Relaxed structures: R-3m CaCN2(01-12) on R-3m B6As(10-11)

4 cells of CaCN2(01-12) on 3 of B6As(10-11), with [01-1-1] along [1-10-1]; the film is strained by +2.4% and −1.3% in the plane and +0.7% along its normal. The learned potential PET-MAD placed the film on the substrate, for up to three pairs of terminations. DFT then relaxed up to 6 Å on each side of the interface, with the rest of the substrate held and the rest of the film rigid, and the same atoms of each slab alone.

The interface (24 As, 144 B, 28 C, 28 Ca and 56 N atoms), relaxed in r2SCAN+rVV10:
280
Lattice="5.3108 0 0 0.0081 15.0183 0 0 0 51.84" pbc="T T F"
As 0.724 4.26 6.537
As 2.497 9.266 6.537
As 4.27 14.273 6.537
B 3.371 2.381 7.401
B 5.144 7.388 7.401
B 1.606 12.394 7.401
B 2.011 1.417 7.484
B 3.784 6.424 7.484
B 0.246 11.43 7.484
B 3.516 0.684 7.816
B 1.818 3.082 7.815
B 5.289 5.69 7.816
B 3.591 8.088 7.815
B 1.752 10.696 7.816
B 0.053 13.094 7.815
B 4.489 1.945 8.685
B 3.328 3.584 8.684
B 0.951 6.951 8.685
B 5.101 8.59 8.684
B 2.724 11.957 8.685
B 1.563 13.596 8.684
B 1.996 0.242 8.77
B 0.895 1.801 8.768
B 3.769 5.248 8.77
B 2.668 6.807 8.768
B 0.232 10.254 8.77
B 4.441 11.813 8.768
B 3.495 0.757 9.583
B 1.877 3.042 9.583
B 5.268 5.763 9.583
B 3.65 8.048 9.583
B 1.731 10.769 9.583
B 0.112 13.054 9.583
B 3.435 2.43 10.044
B 5.208 7.436 10.044
B 1.67 12.442 10.044
B 1.99 1.407 10.268
B 3.763 6.413 10.268
B 0.225 11.419 10.268
As 0.897 4.388 10.67
As 2.67 9.394 10.67
As 4.443 14.4 10.67
As 4.429 3.13 11.628
As 0.891 8.136 11.628
As 2.664 13.142 11.628
B 1.575 1.113 11.988
B 3.348 6.12 11.988
B 5.121 11.126 11.988
B 0.111 0.078 12.242
B 1.884 5.085 12.242
B 3.657 10.091 12.242
B 0.074 1.746 12.7
B 3.443 4.493 12.7
B 1.847 6.752 12.7
B 5.216 9.499 12.7
B 3.62 11.758 12.7
B 1.678 14.505 12.7
B 2.671 0.725 13.49
B 1.575 2.276 13.49
B 4.444 5.731 13.49
B 3.348 7.282 13.49
B 0.907 10.737 13.49
B 5.121 12.288 13.49
B 4.42 0.533 13.638
B 1.979 3.989 13.638
B 0.883 5.54 13.638
B 3.752 8.995 13.638
B 2.656 10.546 13.638
B 0.214 14.001 13.638
B 0.111 1.772 14.428
B 3.48 4.519 14.428
B 1.884 6.778 14.428
B 5.253 9.525 14.428
B 3.657 11.784 14.428
B 1.715 14.531 14.428
B 1.67 1.18 14.886
B 3.443 6.186 14.886
B 5.216 11.193 14.886
B 0.206 0.145 15.14
B 1.979 5.152 15.14
B 3.752 10.158 15.14
As 4.436 3.135 15.5
As 0.898 8.141 15.5
As 2.671 13.147 15.5
As 2.656 1.877 16.475
As 4.429 6.883 16.475
As 0.891 11.889 16.475
B 1.575 4.867 16.835
B 3.348 9.873 16.835
B 5.121 14.879 16.835
B 0.111 3.832 17.089
B 1.884 8.838 17.089
B 3.657 13.844 17.089
B 3.612 0.493 17.547
B 1.67 3.24 17.547
B 0.074 5.499 17.547
B 3.443 8.246 17.547
B 1.847 10.505 17.547
B 5.216 13.252 17.547
B 5.113 1.023 18.337
B 2.671 4.478 18.337
B 1.575 6.029 18.337
B 4.444 9.484 18.337
B 3.348 11.035 18.337
B 0.907 14.491 18.337
B 0.206 2.736 18.485
B 4.42 4.287 18.485
B 1.979 7.742 18.485
B 0.883 9.293 18.485
B 3.752 12.748 18.485
B 2.656 14.299 18.485
B 3.649 0.519 19.275
B 1.707 3.266 19.275
B 0.111 5.525 19.275
B 3.48 8.272 19.275
B 1.884 10.531 19.275
B 5.253 13.278 19.275
B 1.67 4.934 19.733
B 3.443 9.94 19.733
B 5.216 14.946 19.733
B 0.206 3.899 19.987
B 1.979 8.905 19.987
B 3.752 13.911 19.987
As 2.674 1.889 20.318
As 0.885 11.889 20.33
As 4.43 6.88 20.361
As 0.9 0.645 21.305
As 2.648 5.628 21.338
As 4.421 10.624 21.314
B 5.1 3.617 21.712
B 1.56 8.607 21.676
B 3.344 13.607 21.696
B 3.657 2.576 21.888
B 1.873 12.611 21.886
B 0.115 7.562 21.956
B 5.212 1.982 22.392
B 3.599 4.238 22.404
B 1.667 6.986 22.434
B 0.059 9.242 22.384
B 3.432 11.98 22.379
B 1.846 14.276 22.375
B 1.534 9.806 23.14
B 3.771 1.402 23.23
B 2.589 3.019 23.238
B 0.844 3.224 23.236
B 2.671 8.252 23.17
B 1.941 11.5 23.247
B 4.425 13.196 23.199
B 3.374 14.735 23.158
B 5.084 4.744 23.294
B 4.419 8.046 23.32
B 0.85 13.082 23.279
B 0.203 6.483 23.396
B 3.546 4.212 24.146
B 0.074 9.344 24.132
B 3.449 11.938 24.138
B 1.89 14.336 24.129
B 5.218 1.938 24.151
B 1.761 7.04 24.185
B 3.548 2.471 24.595
B 1.749 8.8 24.552
B 1.953 12.662 24.564
B 3.462 13.657 24.648
B 5.085 3.583 24.742
B 0.219 7.725 24.81
As 1.261 0.889 25.263
As 2.787 5.663 25.256
As 4.01 10.352 25.292
N 4.116 14.126 25.918
N 0.235 3.896 26.208
N 5.128 7.611 26.302
C 3.739 14.821 26.861
C 4.072 7.754 26.959
C 4.679 3.967 27.113
Ca 1.495 10.035 27.213
Ca 2.193 2.508 27.322
Ca 1.294 6.156 27.425
Ca 1.262 13.604 27.363
N 3.144 7.882 27.729
C 4.075 11.837 27.848
N 3.408 0.425 27.858
N 5.283 11.766 27.868
N 2.842 11.895 27.873
N 3.91 4.064 28.04
N 1.466 2.436 29.617
N 1.299 9.651 29.7
N 1.441 5.99 29.787
N 1.307 13.823 29.825
Ca 2.967 0.466 30.229
C 0.377 2.384 30.195
Ca 2.928 7.982 30.207
C 0.187 9.765 30.211
Ca 2.731 11.745 30.249
Ca 3.055 4.214 30.29
C 0.324 6.058 30.299
C 0.186 13.694 30.305
N 4.385 9.877 30.723
N 4.606 2.335 30.774
N 4.513 6.134 30.786
N 4.37 13.562 30.777
N 2.548 0.418 32.645
N 2.55 4.172 32.645
N 2.552 7.927 32.645
N 2.554 11.681 32.645
C 1.446 0.51 33.176
Ca 4.102 2.384 33.176
C 1.448 4.265 33.176
Ca 4.104 6.138 33.176
C 1.45 8.019 33.176
Ca 4.106 9.893 33.176
C 1.452 11.774 33.176
Ca 4.108 13.647 33.176
N 0.344 0.599 33.708
N 0.346 4.353 33.708
N 0.348 8.108 33.708
N 0.35 11.863 33.708
N 3.783 2.295 35.586
N 3.785 6.049 35.586
N 3.787 9.804 35.586
N 3.789 13.559 35.586
Ca 0.024 0.506 36.117
C 2.681 2.388 36.117
Ca 0.026 4.261 36.117
C 2.683 6.142 36.117
Ca 0.028 8.015 36.117
C 2.685 9.897 36.117
Ca 0.03 11.77 36.117
C 2.687 13.651 36.117
N 1.579 2.476 36.648
N 1.581 6.231 36.648
N 1.583 9.985 36.648
N 1.585 13.74 36.648
N 5.016 0.418 38.526
N 5.018 4.172 38.526
N 5.02 7.927 38.526
N 5.022 11.681 38.526
C 3.914 0.51 39.057
Ca 1.259 2.384 39.057
C 3.916 4.265 39.057
Ca 1.261 6.138 39.057
C 3.918 8.019 39.057
Ca 1.263 9.893 39.057
C 3.92 11.774 39.057
Ca 1.266 13.647 39.057
N 2.812 0.599 39.589
N 2.814 4.353 39.589
N 2.816 8.108 39.589
N 2.818 11.863 39.589
N 0.884 2.427 41.485
N 0.886 6.181 41.485
N 0.888 9.936 41.485
N 0.89 13.69 41.485
Ca 2.412 0.552 42.02
C 5.07 2.431 41.972
Ca 2.414 4.307 42.02
C 5.072 6.185 41.972
Ca 2.416 8.061 42.02
C 5.074 9.94 41.972
Ca 2.418 11.816 42.02
C 5.076 13.694 41.972
N 3.946 2.431 42.461
N 3.949 6.186 42.461
N 3.951 9.94 42.461
N 3.953 13.695 42.461
N 2.159 0.552 44.511
N 2.161 4.307 44.511
N 2.163 8.061 44.511
N 2.166 11.816 44.511
C 0.989 0.552 44.92
Ca 3.714 2.428 44.85
C 0.991 4.306 44.92
Ca 3.716 6.182 44.85
C 0.993 8.061 44.92
Ca 3.718 9.937 44.85
C 0.995 11.816 44.92
Ca 3.72 13.691 44.85
N 5.145 0.55 45.305
N 5.147 4.304 45.305
N 5.149 8.059 45.305
N 5.151 11.813 45.305

The strained slab of R-3m CaCN2(01-12) alone (28 C, 28 Ca and 56 N atoms), relaxed in r2SCAN+rVV10:
112
Lattice="5.3108 0 0 0.0081 15.0183 0 0 0 32" pbc="T T F"
N 0.002 0.318 6.871
N 0.004 4.072 6.871
N 0.006 7.827 6.871
N 0.008 11.582 6.871
C 4.154 0.318 7.249
C 4.156 4.072 7.249
C 4.158 7.827 7.249
C 4.16 11.581 7.249
Ca 1.429 2.195 7.294
Ca 1.431 5.949 7.294
Ca 1.433 9.704 7.294
Ca 1.435 13.459 7.294
N 2.977 0.318 7.639
N 2.979 4.072 7.639
N 2.981 7.827 7.639
N 2.983 11.581 7.639
N 1.215 2.196 9.677
N 1.217 5.95 9.677
N 1.219 9.705 9.677
N 1.221 13.46 9.677
Ca 2.743 0.322 10.112
Ca 2.745 4.076 10.112
Ca 2.747 7.831 10.112
Ca 2.749 11.585 10.112
C 0.086 2.2 10.159
C 0.088 5.954 10.159
C 0.09 9.709 10.159
C 0.092 13.463 10.159
N 4.266 2.204 10.638
N 4.268 5.959 10.638
N 4.27 9.713 10.638
N 4.272 13.468 10.638
N 2.346 0.28 12.529
N 2.348 4.035 12.529
N 2.35 7.789 12.529
N 2.352 11.544 12.529
C 1.243 0.373 13.059
Ca 3.9 2.246 13.059
C 1.246 4.127 13.059
Ca 3.902 6.001 13.059
C 1.248 7.882 13.059
Ca 3.904 9.755 13.059
C 1.25 11.637 13.059
Ca 3.906 13.51 13.059
N 0.141 0.461 13.591
N 0.143 4.216 13.591
N 0.145 7.971 13.591
N 0.147 11.725 13.591
N 3.581 2.157 15.469
N 3.583 5.912 15.469
N 3.585 9.667 15.469
N 3.587 13.421 15.469
Ca 5.133 0.369 16
C 2.479 2.25 16
Ca 5.135 4.123 16
C 2.481 6.005 16
Ca 5.137 7.878 16
C 2.483 9.759 16
Ca 5.139 11.633 16
C 2.485 13.514 16
N 1.377 2.339 16.531
N 1.379 6.093 16.531
N 1.381 9.848 16.531
N 1.383 13.602 16.531
N 4.814 0.28 18.41
N 4.816 4.035 18.41
N 4.818 7.789 18.41
N 4.82 11.544 18.41
C 3.712 0.373 18.94
Ca 1.057 2.246 18.94
C 3.714 4.127 18.94
Ca 1.059 6.001 18.94
C 3.716 7.882 18.94
Ca 1.061 9.755 18.94
C 3.718 11.637 18.94
Ca 1.063 13.51 18.94
N 2.61 0.461 19.472
N 2.612 4.216 19.472
N 2.614 7.971 19.472
N 2.616 11.725 19.472
N 0.682 2.289 21.368
N 0.684 6.044 21.368
N 0.686 9.798 21.368
N 0.688 13.553 21.368
Ca 2.21 0.415 21.904
C 4.868 2.293 21.855
Ca 2.212 4.169 21.904
C 4.87 6.048 21.855
Ca 2.214 7.924 21.904
C 4.872 9.802 21.855
Ca 2.216 11.678 21.904
C 4.874 13.557 21.855
N 3.744 2.294 22.344
N 3.746 6.048 22.344
N 3.748 9.803 22.344
N 3.75 13.558 22.344
N 1.957 0.415 24.394
N 1.959 4.169 24.394
N 1.961 7.924 24.394
N 1.963 11.679 24.394
Ca 3.512 2.29 24.733
Ca 3.514 6.045 24.733
Ca 3.516 9.799 24.733
Ca 3.518 13.554 24.733
C 0.786 0.414 24.804
C 0.788 4.169 24.804
C 0.79 7.924 24.804
C 0.792 11.678 24.804
N 4.943 0.412 25.188
N 4.945 4.167 25.188
N 4.947 7.921 25.188
N 4.949 11.676 25.188
